Relaxed point defects in Y2CuGe3 (Fmmm)

Each is one defect in a periodic cell, named by the atoms that it adds and removes. Nearby atoms may have rearranged, and its site needn't be the most stable one. Unless it was free, the lattice is the bulk crystal's, which may come from another functional.

Pb in place of one Y atom (Cu10Ge30PbY19), relaxed in r2SCAN:
60
Lattice="-8.1526 4.1081 7.1097 -4.0763 -8.2162 -7.1097 8.1526 -24.6486 -14.2194" pbc="T T T"
Cu 0.002 -28.759 -16.593
Ge 0.014 -26.782 -15.454
Ge 4.063 -26.598 -15.429
Y 6.16 -24.672 -14.237
Y -1.962 -24.649 -14.23
Y 2 -24.619 -14.236
Ge -4.092 -26.635 -13.037
Ge 4.091 -22.683 -13.003
Ge 0.017 -22.485 -13.027
Cu -4.083 -24.682 -11.822
Ge 0.094 -24.609 -11.829
Cu -0.006 -20.546 -11.836
Ge 4.084 -20.538 -11.787
Y -2.035 -22.587 -10.667
Y 2.049 -22.586 -10.658
Y -2.032 -18.497 -10.669
Y 2.042 -18.484 -10.661
Ge 0.016 -20.556 -9.535
Cu -4.068 -20.538 -9.498
Ge -3.969 -16.461 -9.501
Cu 0.018 -16.425 -9.484
Ge 4.078 -16.412 -9.535
Ge -4.066 -18.585 -8.32
Ge -0.017 -18.402 -8.345
Ge 0.004 -14.468 -8.309
Ge -4.027 -14.306 -8.284
Ge 4.099 -14.252 -8.344
Y -6.034 -16.414 -7.106
Y -2.069 -16.441 -7.082
Y -1.968 -12.321 -7.106
Y 1.976 -12.323 -7.105
Ge -8.147 -14.468 -5.871
Ge 0.019 -14.486 -5.876
Ge -4.064 -14.284 -5.87
Ge -4.076 -10.375 -5.918
Ge -0.003 -10.158 -5.876
Ge -8.162 -12.323 -4.677
Cu -4.073 -12.314 -4.726
Ge 0 -12.322 -4.689
Ge -4.173 -8.251 -4.721
Cu 0.011 -8.177 -4.712
Y -2.036 -14.364 -3.558
Y -10.165 -10.263 -3.553
Y -2.033 -10.272 -3.559
Y -6.131 -6.163 -3.553
Y -6.117 -10.275 -3.548
Pb -2.034 -6.171 -3.54
Ge -8.145 -8.214 -2.415
Cu -4.083 -8.174 -2.4
Ge -4.164 -4.074 -2.392
Cu 0.017 -4.146 -2.4
Ge -4.124 -6.229 -1.175
Ge -8.156 -6.068 -1.2
Ge -0.022 -2.175 -1.234
Y -10.258 -4.102 -0.009
Y -6.075 -4.094 0.026
Y -2.11 -4.122 0.006
Ge -8.118 -2.115 1.183
Ge -4.072 -1.96 1.217
Cu -4.077 0.003 2.387

Pb in place of one Cu atom (Cu9Ge30PbY20), relaxed in r2SCAN:
60
Lattice="-8.1526 4.1081 7.1097 -4.0763 -8.2162 -7.1097 8.1526 -24.6486 -14.2194" pbc="T T T"
Y 2.069 -26.724 -17.776
Cu 0.106 -28.78 -16.566
Ge -0.096 -26.804 -15.438
Ge 3.98 -26.578 -15.449
Y 6.115 -24.645 -14.311
Y -2.037 -24.728 -14.194
Y 1.973 -24.643 -14.198
Ge -4.02 -26.58 -13.029
Ge 4.165 -22.684 -13.004
Ge 0.146 -22.474 -12.956
Cu -4.157 -24.629 -11.847
Ge -0.009 -24.622 -11.777
Cu -0.077 -20.52 -11.811
Ge 4.073 -20.538 -11.756
Y -2.012 -22.565 -10.682
Y 2.067 -22.612 -10.65
Y -2.015 -18.521 -10.68
Y 2.069 -18.478 -10.642
Ge 4.234 -16.474 -9.573
Ge -3.804 -16.425 -9.556
Cu -3.99 -20.503 -9.493
Ge 0.099 -20.548 -9.519
Cu 0.132 -16.415 -9.489
Ge -4.236 -18.529 -8.344
Ge -0.103 -18.388 -8.347
Ge -0.154 -14.462 -8.337
Ge -4.264 -14.333 -8.337
Ge 3.733 -14.526 -8.2
Y -2.085 -16.435 -7.088
Y -1.981 -12.338 -7.136
Y 1.985 -12.332 -7.05
Y -5.975 -16.445 -6.943
Ge -7.971 -14.463 -5.852
Ge 0.105 -14.464 -5.917
Ge -3.944 -14.302 -5.903
Ge -3.981 -10.422 -5.941
Ge 0.12 -10.171 -5.897
Ge -4.311 -8.235 -4.901
Cu -4.167 -12.354 -4.746
Ge -8.24 -12.32 -4.671
Ge -0.031 -12.335 -4.69
Cu -0.159 -8.209 -4.71
Y -1.982 -10.358 -3.666
Y -1.99 -6.057 -3.654
Y -6.108 -10.316 -3.575
Y -6.102 -6.12 -3.565
Ge -3.922 -4.06 -2.451
Ge -7.997 -8.215 -2.42
Cu 0.116 -4.144 -2.364
Pb -3.648 -8.2 -2.308
Ge -8.311 -6.088 -1.203
Ge -0.11 -2.171 -1.244
Ge -4.474 -5.999 -1.077
Y -10.269 -4.106 0.019
Y -2.111 -4.097 0.018
Y -6.13 -3.992 0.052
Ge -8.116 -2.124 1.22
Ge -4.023 -1.961 1.207
Cu -4.112 0.001 2.386
Y -6.101 -2.002 3.541

Pb in place of one Ge atom (Cu10Ge29PbY20), relaxed in r2SCAN:
60
Lattice="-8.1526 4.1081 7.1097 -4.0763 -8.2162 -7.1097 8.1526 -24.6486 -14.2194" pbc="T T T"
Y 2.038 -26.703 -17.773
Cu -0.004 -28.759 -16.6
Ge 0.001 -26.8 -15.434
Ge 4.075 -26.606 -15.434
Y 6.157 -24.651 -14.287
Y 1.989 -24.659 -14.215
Y -1.975 -24.638 -14.229
Ge -4.079 -26.48 -13.077
Ge 4.086 -22.69 -13.003
Ge 0.002 -22.509 -12.986
Cu -4.08 -24.599 -11.824
Ge 0.016 -24.65 -11.802
Cu 0 -20.54 -11.844
Ge 4.067 -20.546 -11.795
Y -2.036 -22.593 -10.666
Y 2.047 -22.603 -10.669
Y -2.047 -18.478 -10.669
Y 2.036 -18.488 -10.666
Cu -4.073 -20.538 -9.491
Ge 0 -20.54 -9.547
Ge 4.08 -16.451 -9.533
Ge -4.094 -16.431 -9.542
Cu -0.012 -16.417 -9.504
Ge -0.001 -18.383 -8.365
Ge -4.074 -18.571 -8.323
Ge -0.006 -14.464 -8.327
Ge -4.07 -14.293 -8.327
Ge 4.08 -14.339 -8.295
Y -6.052 -16.439 -7.094
Y -2.106 -16.419 -7.126
Y -1.97 -12.338 -7.126
Y 1.976 -12.318 -7.094
Ge -4.074 -10.492 -5.967
Ge -8.155 -14.464 -5.876
Ge 0.001 -14.446 -5.902
Ge -4.077 -14.31 -5.902
Ge -0.01 -10.175 -5.893
Cu -4.073 -12.374 -4.714
Ge -8.168 -12.323 -4.693
Ge 0.009 -12.319 -4.686
Pb -4.076 -8.216 -4.653
Cu -0.037 -8.213 -4.731
Y -6.138 -10.343 -3.524
Y -2.013 -10.339 -3.523
Y -6.139 -6.093 -3.523
Y -2.015 -6.09 -3.524
Ge -8.135 -8.218 -2.432
Ge -4.08 -4.089 -2.424
Cu 0.012 -4.124 -2.394
Cu -4.076 -8.216 -2.179
Ge 0.001 -2.157 -1.255
Ge -4.08 -6.201 -1.185
Ge -8.155 -6.078 -1.213
Y -10.233 -4.106 -0.067
Y -6.066 -4.098 0.005
Y -2.101 -4.119 -0.009
Ge -8.167 -2.145 1.213
Ge -4.062 -1.963 1.213
Cu -4.04 -0.004 2.378
Y -6.114 -2.054 3.545
